Relaxed point defects in Ca3Pd4Bi8 (Pbam)

Each is one defect in a periodic cell, named by the atoms that it adds and removes. Nearby atoms may have rearranged, and its site needn't be the most stable one. Unless it was free, the lattice is the bulk crystal's, which may come from another functional.

One interstitial B atom (BBi48Ca18Pd24), relaxed in r2SCAN+rVV10 with the lattice free:
91
Lattice="-10.8002 -0.0225 0 -10.8002 -0.0225 -12.5484 -21.6342 -17.2009 0" pbc="T T T"
Bi -34.492 -15.698 -10.46
Bi -31.242 -14.766 -10.48
Bi -33.577 -12.294 -10.484
Bi -25.862 -11.017 -10.523
Bi -29.15 -10.117 -10.484
Pd -31.942 -9.97 -10.471
Pd -22.127 -7.284 -10.461
Bi -24.925 -7.138 -10.467
Bi -17.406 -6.145 -10.475
Bi -20.465 -4.964 -10.466
Bi -15.059 -3.716 -10.493
Bi -22.799 -2.499 -10.486
Bi -19.526 -1.581 -10.517
Pd -16.7 -1.317 -10.456
Pd -37.311 -15.845 -10.374
Bi -28.172 -13.469 -10.448
Bi -28.757 -16.828 -8.378
B -37.327 -15.834 -8.378
Pd -33.126 -14.202 -8.378
Ca -25.279 -13.454 -8.378
Ca -30.877 -12.051 -8.378
Pd -27.764 -11.591 -8.378
Bi -23.041 -9.257 -8.378
Ca -27.063 -8.598 -8.378
Bi -20.234 -7.984 -8.378
Pd -15.486 -5.577 -8.378
Ca -23.182 -5.196 -8.378
Ca -17.779 -3.468 -8.378
Pd -20.89 -3.062 -8.378
Bi -14.776 -0.974 -8.378
Ca -10.802 -0.04 -8.378
Pd -26.51 -15.822 -6.382
Bi -34.492 -15.698 -6.296
Bi -31.242 -14.766 -6.276
Bi -28.172 -13.469 -6.308
Bi -22.777 -12.271 -6.272
Bi -18.35 -10.094 -6.272
Pd -21.141 -9.947 -6.285
Pd -22.127 -7.284 -6.295
Bi -24.925 -7.138 -6.289
Bi -17.406 -6.145 -6.281
Bi -20.465 -4.964 -6.29
Bi -15.059 -3.716 -6.263
Bi -11.998 -2.477 -6.27
Pd -16.7 -1.317 -6.299
Bi -25.862 -11.017 -6.233
Bi -8.725 -1.558 -6.239
Ca -32.426 -17.217 -4.178
Bi -28.442 -16.565 -4.181
Pd -22.381 -14.174 -4.192
Ca -25.476 -13.759 -4.191
Ca -20.094 -12.021 -4.185
Pd -27.792 -11.63 -4.18
Bi -23.043 -9.256 -4.202
Ca -16.265 -8.577 -4.195
Bi -20.241 -7.962 -4.203
Pd -15.48 -5.599 -4.181
Ca -12.373 -5.202 -4.194
Ca -17.755 -3.454 -4.181
Pd -10.104 -3.079 -4.175
Bi -14.802 -0.646 -4.193
Pd -26.528 -15.842 -2.104
Bi -23.737 -15.702 -2.104
Bi -20.462 -14.721 -2.104
Bi -28.203 -13.536 -2.104
Bi -22.814 -12.282 -2.104
Bi -25.875 -11.046 -2.104
Bi -18.346 -10.081 -2.104
Pd -21.147 -9.96 -2.104
Pd -11.33 -7.272 -2.104
Bi -14.124 -7.135 -2.104
Bi -17.4 -6.152 -2.104
Bi -9.657 -4.955 -2.104
Bi -15.044 -3.694 -2.104
Bi -11.995 -2.472 -2.104
Bi -8.698 -1.522 -2.104
Pd -5.889 -1.31 -2.104
Ca -32.426 -17.217 -0.03
Bi -28.442 -16.565 -0.027
Pd -22.381 -14.174 -0.015
Ca -25.476 -13.759 -0.016
Ca -20.094 -12.021 -0.023
Pd -16.991 -11.608 -0.027
Bi -12.243 -9.233 -0.005
Ca -16.265 -8.577 -0.012
Bi -20.241 -7.962 -0.004
Pd -15.48 -5.599 -0.026
Ca -12.373 -5.202 -0.013
Ca -6.955 -3.432 -0.026
Pd -10.104 -3.079 -0.033
Bi -4.001 -0.624 -0.015
